Crystal record: Mg2SnPI3 (P4/mmm)

This crystal was built from Mg2SnPCl3 (P4/mmm; itself a randomly generated crystal) by replacing Cl by I.

How was it computed?
GPAW relaxed the cell in LDA, with GPAW's LDA PAW data sets, plane waves to 600 eV, Gaussian smearing of 0.1 eV. A copy was also relaxed with the machine-learned potential SevenNet-l3i5.

Computing times, on virtual CPUs of a shared server
Method | k-points | One run
LDA (GPAW) | 7×7×6 | 2.5 min on 2 CPUs
SevenNet-l3i5 | n/a | under 1 s on 1 CPU
One run is the wall time to compute the 7-atom cell from scratch, at fixed geometry with those k-points, plus any analysis of its bands, orbitals and charges, which differs between methods.

A machine-learned potential finds that this structure, once disturbed, distorts and gains at least 130 meV per atom. The density of states is a broadened average over interpolated bands, and can be 20% or more from the value at the Fermi level itself. The formation energy's elemental references include the I2 molecule and orthorhombic P.

Where are the atoms?
The crystal is tetragonal (P4/mmm). Its primitive cell in extended XYZ format, in Å:
7
Lattice="5.8711 0 0 0 5.8711 0 0 0 5.7505" pbc="T T T"
Mg 0 2.936 0
Mg 2.936 0 0
P 2.936 2.936 0
I 0 2.936 2.875
I 0 0 0
I 2.936 0 2.875
Sn 2.936 2.936 2.875

What is known of its stability?
At 0 K, SevenNet-l3i5 finds it unstable, with imaginary vibration at the zone centre (down to 141i cm⁻¹).

What does the calculation predict?
Formation energy (eV/atom): LDA gives −0.737, SevenNet-l3i5 gives −0.595
Volume per atom (Å³): LDA gives 28.32, SevenNet-l3i5 gives 29.86
Bulk modulus (GPa): SevenNet-l3i5 gives 43
Density of states at E_F (states/eV per atom): LDA gives 0.14

It has no band gap in LDA.